Relaxed structures: AgCa on amorphous ZrO2

The learned potential PET-MAD made the oxide and the electrode by melting and quenching. DFT then relaxed the atoms toward forces of 0.1 eV/Å.

A periodic stack of oxide and electrode (Ag20Ca20O84Zr42), relaxed in r2SCAN:
166
Lattice="10.5 0 0 0 10.5 0 0 0 24.9192" pbc="T T T"
Zr 4.024 0.067 0.315
O 0.033 5.36 0.318
Zr 6.876 8.761 0.318
Zr 8.002 2.058 0.399
Zr 3.684 3.483 0.44
O 7.399 4.099 0.928
O 5.844 7.022 0.877
O 1.835 2.847 1.041
O 7.164 0.187 1.067
Zr 9.667 6.89 1.078
O 9.785 2.837 1.278
O 2.209 10.488 1.304
O 4.604 1.741 1.471
O 2.752 7.795 1.582
O 4.176 4.893 1.783
O 5.052 9.418 1.778
O 10.381 0.274 1.915
O 8.168 8.435 1.926
Zr 4.461 7.434 2.368
O 0.173 7.918 2.512
O 7.825 1.86 2.625
Zr 0.993 1.961 2.605
Zr 8.55 10.26 2.684
O 8.962 5.885 2.821
Zr 1.796 9.068 2.849
Zr 8.604 3.847 2.889
Zr 5.715 1.101 3.083
O 2.679 2.879 3.619
O 10.424 3.293 3.7
O 5.823 3.018 3.812
Zr 4.051 4.479 3.768
O 5.412 6.221 3.916
O 3.534 8.596 3.954
O 6.906 10.218 3.989
O 1.638 0.396 4.086
O 2.706 5.835 4.131
Zr 9.569 7.377 4.213
O 9.405 9.72 4.491
O 4.443 0.721 4.722
O 0.912 8.275 4.793
O 8.274 3.849 4.925
O 7.858 7.718 5.235
O 10.433 5.979 5.296
Zr 2.893 1.961 5.439
O 4.24 3.512 5.736
Zr 6.064 6.888 5.729
Zr 6.523 3.118 5.767
Zr 10.485 3.953 5.773
Zr 2 6.76 5.789
Zr 3.94 9.367 5.825
Zr 7.775 9.882 5.911
Zr 0.805 10.039 5.914
O 0.875 2.091 6.055
O 7.51 1.376 6.237
O 4.075 7.013 6.301
O 6.35 5.056 6.535
O 5.875 8.969 6.452
O 2.684 0.304 6.706
O 1.733 4.831 6.724
O 9.572 10.041 7.053
O 9.582 3.89 7.533
Ca 4.109 4.84 7.587
Ca 9.095 1.678 8.006
Ca 7.764 5.092 8.303
Ag 2.122 8 8.481
Ag 5.839 2.152 8.722
Ca 0.821 4.844 8.828
Ca 9.625 8.546 8.82
Ca 5.638 8.563 8.854
Ca 2.709 0.508 8.999
Ag 7.53 0.168 10.094
Ag 3.489 6.436 10.37
Ag 7.49 3.347 10.677
Ag 10.258 0.274 10.79
Ag 6.212 6.013 10.931
Ag 9.1 5.696 10.966
Ag 4.991 0.508 11.092
Ca 4.408 3.419 11.133
Ag 1.516 8.507 11.173
Ca 1.32 5.489 12.473
Ca 9.008 8.318 12.58
Ca 4.516 8.465 12.712
Ca 7.977 1.415 12.839
Ca 2.001 0.652 12.9
Ag 4.571 5.477 13.24
Ca 7.665 5.039 13.689
Ag 4.971 0.941 13.903
Ag 3.093 3.293 14.084
Ag 1.156 8.236 14.093
Ag 9.985 10.435 14.626
Ag 7.083 9.631 14.718
Ag 10.237 5.879 15.13
Ag 5.812 7.19 15.073
Ca 0.569 2.799 15.665
Ca 2.769 6.112 15.675
Ag 8.123 1.583 15.833
Ca 5.373 3.102 16.059
Ag 8.454 4.24 16.589
Ca 4.519 9.611 16.651
Ca 9.467 8.315 16.939
O 1.94 6.338 17.679
Ca 6.176 6.234 17.801
O 0.728 2.994 17.916
O 5.409 3.73 18.176
O 7.639 8.12 18.302
Zr 0.396 4.99 18.38
O 3.239 9.083 18.494
O 9.941 6.735 18.649
O 9.56 10.149 18.571
O 5.608 10.287 18.573
O 7.715 1.517 18.813
Zr 9.847 1.877 18.874
O 3.453 1.894 18.972
Zr 2.836 7.201 19.201
Zr 7.495 10.007 19.2
Zr 7.078 3.378 19.261
O 4.501 6.05 19.343
Zr 3.664 3.772 19.487
Zr 3.976 0.119 19.742
O 9.441 3.859 19.847
O 1.927 5.067 19.899
O 7.205 5.414 19.864
Zr 8.468 7.041 19.914
Zr 0.251 9.961 20.317
O 1.461 8.187 20.38
O 6.507 7.733 20.661
O 5.272 3.927 20.77
O 9.078 8.763 20.837
O 2.144 0.159 20.957
O 9.745 1.212 20.968
O 7.018 10.432 21.146
O 7.455 2.619 21.334
Zr 5.591 6.014 21.278
O 4.158 9.06 21.268
O 4.613 1.242 21.494
O 2.891 3.315 21.507
O 3.458 6.589 21.672
Zr 8.838 4.195 21.84
O 9.077 6.282 21.765
Zr 2.007 5.191 22.164
Zr 2.343 8.503 22.201
Zr 5.963 8.996 22.198
Zr 8.382 0.872 22.439
Zr 2.624 1.527 22.385
O 0.269 4.258 22.438
Zr 5.595 2.749 22.502
O 0.325 9.559 22.545
O 6.965 4.826 22.601
O 1.081 6.987 22.796
Zr 9.573 7.92 22.894
O 5.785 7.066 23.062
O 7.843 9.204 23.315
O 8.972 3.04 23.596
O 6.806 1.619 23.652
O 1.088 1.67 23.66
O 2.609 9.949 23.71
O 3.971 1.823 23.935
O 5.063 4.181 24
O 2.373 4.354 23.984
O 5.31 9.546 24.064
O 9.259 0.648 24.336
Zr 0.395 3.562 24.483
Zr 6.557 5.523 24.538
O 8.193 6.913 24.513
Zr 0.617 10.361 24.657
O 10.35 8.458 24.794

A periodic stack of oxide and electrode (Ag20Ca20O84Zr42), relaxed in r2SCAN:
166
Lattice="10.5 0 0 0 10.5 0 0 0 25.0091" pbc="T T T"
O 4.021 2.785 0.042
Zr 1.685 5.357 0.19
Zr 4.064 8.057 0.188
O 0.738 0.398 0.323
O 9.043 4.081 0.287
O 4.735 9.949 0.28
Zr 7.834 2.352 0.412
Zr 6.685 5.922 0.401
Zr 2.067 2.015 0.558
O 8.456 0.426 0.841
O 6.866 8.083 0.851
O 4.758 6.212 1.006
O 2.175 7.263 0.965
O 5.984 1.487 1.132
O 6.568 4.054 1.286
O 2.506 3.949 1.618
O 8.383 6.252 1.577
O 9.517 8.76 1.722
Zr 4.794 3.222 1.894
O 3.444 1.173 1.985
O 0.511 5.537 1.993
Zr 10.005 0.383 2.12
O 4.279 8.533 2.288
Zr 5.136 10.456 2.335
O 0.947 1.8 2.415
O 8.845 2.488 2.365
Zr 9.173 4.603 2.356
Zr 0.866 7.694 2.516
Zr 7.889 7.883 2.856
O 1.164 9.632 2.967
O 6.408 6.476 3.215
Zr 4.39 6.716 3.181
O 6.86 9.753 3.281
O 4.217 4.636 3.389
O 5.295 2.268 3.65
Zr 1.863 4.478 3.563
Zr 2.269 0.75 3.704
O 2.288 6.642 3.722
O 9.824 7.285 3.846
O 9.28 0.487 4.067
O 10.454 4.079 4.12
O 7.848 4.31 4.082
O 2.601 2.646 4.249
O 4.06 10.336 4.214
Zr 8.884 2.501 4.517
O 7.562 7.888 5.065
Zr 4.403 3.287 5.153
Zr 6.897 5.796 5.153
O 4.736 6.764 5.193
Zr 7.559 10.067 5.204
O 2.636 4.656 5.605
O 1.849 0.249 5.688
O 7.532 1.588 5.686
Zr 9.57 7.507 5.844
O 10.184 2.313 6.118
O 5.79 4.436 6.246
Zr 2.918 6.634 6.253
O 0.875 6.781 6.255
Zr 4.01 10.206 6.263
O 8.624 5.846 6.392
O 9.299 9.521 6.356
O 5.993 10.061 6.521
O 4.312 1.835 6.613
Ca 0.314 4.452 6.606
Zr 0.186 0.517 6.712
O 3.209 8.519 6.962
Ca 6.473 1.581 7.635
Ca 5.612 5.252 8.432
Ca 3.134 2.271 8.505
Ag 2.526 5.472 8.968
Ca 2.369 8.701 9.045
Ag 0.598 0.884 9.412
Ag 8.745 2.566 9.782
Ag 0.776 3.626 9.943
Ca 9.865 6.259 9.853
Ag 6.697 7.59 10.222
Ag 5.69 2.805 10.385
Ag 7.452 4.899 10.906
Ca 9.184 9.754 11.044
Ca 5.222 10.258 11.265
Ag 2.132 10.216 11.627
Ca 3.587 6.571 11.894
Ca 3.013 2.775 11.953
Ag 0.278 1.758 12.131
Ag 0.763 7.805 12.137
Ca 7.913 2.405 12.69
Ag 5.559 4.334 12.946
Ca 7.339 7.005 13.116
Ca 10.451 4.796 13.369
Ag 7.201 10.095 13.617
Ag 9.727 0.553 14.412
Ag 3.207 4.471 14.357
Ag 9.755 8.276 14.422
Ag 1.712 6.832 14.648
Ca 2.087 9.789 14.718
Ag 1.482 2.217 14.77
Ca 5.1 1.915 14.89
Ag 7.482 4.495 14.988
Ca 4.483 6.662 16.125
Ag 1.176 4.583 16.208
Ca 7.537 9.204 16.443
Ag 4.516 9.99 16.697
Ca 9.5 2.261 16.957
Ca 9.898 6.808 17.177
Ca 2.821 2.55 17.776
O 7.976 0.254 17.98
Zr 6.259 1.387 18.282
O 7.705 2.886 18.257
O 5.182 6.511 18.301
O 8.267 8.036 18.408
O 2.907 4.686 18.646
O 1.012 7.076 18.866
O 4.803 2.716 19.017
O 9.353 5.337 19.005
O 0.207 3.061 19.074
Zr 4.988 8.462 19.073
Zr 4.795 4.815 19.335
Zr 1.057 5.101 19.342
O 0.319 10.223 19.252
O 5.354 10.476 19.509
Zr 8.85 9.816 19.573
Zr 1.776 8.77 19.762
Zr 8.637 3.503 19.854
Zr 8.08 6.655 20.049
O 6.853 4.831 20.209
O 9.114 1.48 20.382
O 2.559 0.128 20.492
O 3.657 7.94 20.512
Zr 0.809 1.465 20.553
O 2.599 2.616 20.583
O 6.386 7.743 20.601
O 9.335 8.103 20.739
Zr 4.289 1.281 20.837
O 6.39 2.067 20.998
O 1.888 5.51 21.212
O 7.647 10.04 21.174
O 4.428 4.975 21.309
O 9.184 5.677 21.685
O 0.509 3.265 21.825
O 1.273 8.119 21.755
O 8.22 3.416 21.925
O 0.253 0.405 22.143
Zr 7.93 1.292 22.221
Zr 6.112 3.911 22.172
Zr 3.073 7.085 22.24
Zr 2.517 3.846 22.297
Zr 6.329 8.842 22.349
O 4.929 10.485 22.332
O 4.313 2.683 22.463
Zr 9.956 7.341 22.544
O 7.937 7.812 23.25
Zr 9.73 4.006 23.252
O 4.985 7.615 23.349
O 6.699 5.15 23.603
O 2.995 5.514 23.639
Zr 1.289 10.018 23.568
O 6.568 2.368 23.669
O 7.171 10.308 23.669
O 9.122 2.046 23.802
O 2.675 8.501 23.76
O 2.761 0.927 23.894
O 0.16 5.852 23.901
O 10.198 8.76 24.046
Zr 4.9 1.162 24.123
O 1.326 3.488 24.223
Zr 8.348 9.102 24.876

A periodic stack of oxide and electrode (Ag20Ca20O84Zr42), relaxed in r2SCAN:
166
Lattice="10.5 0 0 0 10.5 0 0 0 24.675" pbc="T T T"
O 4.474 2.472 0.118
Zr 2.933 3.721 0.053
Zr 7.035 5.694 0.372
Zr 3.49 7.38 0.386
Zr 8.803 9.033 0.354
O 2.506 0.387 0.606
O 4.756 9.013 0.605
Zr 9.836 3.972 0.674
O 8.485 2.27 0.782
O 5.067 6.193 0.804
O 1.134 2.64 0.959
O 1.745 8.227 1.044
O 7.265 7.759 1.126
Zr 6.385 2.197 1.206
O 10.406 10.43 1.194
O 0.877 5.037 1.34
O 6.244 4.125 1.625
O 9.744 7.767 1.627
O 5.175 0.722 1.841
O 8.588 5.242 1.828
O 7.856 10.149 1.87
O 3.313 4.056 2.048
Zr 1.76 9.919 2.244
Zr 5.959 9.369 2.264
Zr 0.912 6.718 2.368
O 3.198 6.86 2.539
Zr 9.326 1.185 2.557
O 9.812 3.201 2.792
Zr 4.9 5.508 2.772
Zr 8.145 7.062 2.976
Zr 1.603 3.275 3.072
O 7.362 1.969 3.153
O 0.962 1.022 3.335
O 3.557 9.618 3.323
Zr 7.702 4.046 3.397
O 5.915 7.707 3.514
O 10.039 6.509 3.816
O 1.242 8.457 3.788
O 5.684 4.039 3.981
O 1.63 5.117 3.958
O 3.321 2.424 4.205
O 6.039 10.309 4.253
O 9.19 0.731 4.546
O 7.799 5.712 4.545
Zr 3.204 7.645 4.5
Zr 4.031 0.613 4.733
O 8.39 8.363 4.658
O 4.197 5.882 4.888
O 0.806 3.021 5.113
Zr 7.332 1.295 5.307
O 7.869 3.31 5.423
Zr 10.295 7.839 5.352
Zr 4.463 3.737 5.503
Zr 6.489 8.581 5.531
Zr 0.452 1.042 5.641
O 2.397 0.326 5.83
O 5.317 1.832 5.861
Zr 1.081 4.874 5.922
O 4.34 8.628 5.893
O 1.801 7.117 5.955
O 0.015 9.552 6.426
Zr 7.71 5.142 6.459
O 9.848 6.101 6.569
O 7.234 10.126 6.575
O 2.862 4.323 6.736
O 6.689 6.948 6.673
O 5.794 4.365 6.981
Ca 4.605 6.367 7.398
Ca 2.282 9.165 7.371
Ag 9.786 2.666 7.942
Ca 8.842 10.044 8.103
Ca 6.439 2.916 8.652
Ca 2.485 3.256 8.724
Ca 10.055 5.738 8.906
Ag 4.553 0.45 9.154
Ag 0.954 0.705 9.169
Ag 7.143 5.987 9.551
Ag 2.414 6.175 9.925
Ag 3.757 8.512 10.238
Ag 0.821 8.619 10.181
Ag 6.504 8.846 10.234
Ag 0.128 2.747 10.81
Ag 8.877 7.58 11.044
Ag 6.41 1.032 11.261
Ca 2.95 0.779 11.663
Ag 2.647 3.965 11.739
Ca 5.02 5.923 11.69
Ca 7.95 3.753 11.95
Ag 0.262 5.351 11.857
Ca 9.385 0.014 11.998
Ag 5.005 2.844 12.868
Ca 1.968 7.59 12.937
Ca 5.954 9.287 13.375
Ca 8.925 6.646 13.831
Ca 0.608 2.901 14.005
Ag 7.312 1.552 14.113
Ag 1.251 10.332 14.054
Ag 3.192 4.526 14.401
Ag 6.272 4.792 14.499
Ag 4.476 6.874 14.791
Ca 9.513 9.921 16.018
Ca 3.293 9.275 16.122
Ag 6.456 10.344 16.172
Ca 4.441 2.555 16.382
Ca 1.231 6.118 16.442
Ca 7.045 7.164 16.645
Ca 7.881 3.361 16.665
O 7.665 5.361 17.885
O 1.887 7.62 17.973
O 10.422 10.153 18.025
O 3.021 2.313 18.199
O 5.89 3.183 18.163
O 0.355 4.779 18.245
O 4.12 9.217 18.17
O 3.528 5.306 18.425
O 5.711 7.219 18.519
O 8.681 2.824 18.842
Zr 5.692 5.177 18.807
Zr 2.08 3.903 18.873
O 7.722 0.392 18.952
Zr 3.337 0.475 19.019
Zr 0.355 8.359 19.137
Zr 6.14 9.41 19.081
Zr 3.588 7.413 19.153
Zr 9.088 4.99 19.286
Zr 9.704 0.943 19.385
O 5.284 0.749 19.529
Zr 6.841 2.156 19.728
O 1.984 9.68 19.785
O 0.71 2.303 20.001
O 6.981 4.551 20.238
O 9.729 6.809 20.187
O 10.011 9.661 20.484
O 4.601 8.664 20.552
O 4.694 5.825 20.746
O 2.291 4.274 20.786
O 2.217 7.34 20.773
O 7.142 8.813 20.85
O 8.551 1.204 21.303
O 9.426 4.378 21.255
O 6.394 2.537 21.682
Zr 2.772 9.328 21.668
Zr 0.694 3.349 21.772
Zr 8.699 9.634 21.971
Zr 5.948 4.545 22.109
Zr 2.96 5.828 22.13
Zr 9.707 6.22 22.338
Zr 5.764 8.291 22.349
O 0.934 5.363 22.55
O 4.495 10.061 22.701
O 1.467 10.321 22.784
O 4.153 4.316 22.885
O 3.744 7.65 22.947
O 6.517 6.399 22.956
O 9.65 8.131 23.049
Zr 7.919 2.058 23.155
O 1.967 2.56 23.187
O 9.957 2.78 23.435
O 7.239 9.081 23.437
O 9.227 0.26 23.658
O 7.021 3.863 23.793
O 9.039 5.494 24.07
Zr 0.735 1.052 24.158
O 6.495 1.053 24.16
O 2.685 5.727 24.254
Zr 4.408 0.453 24.476
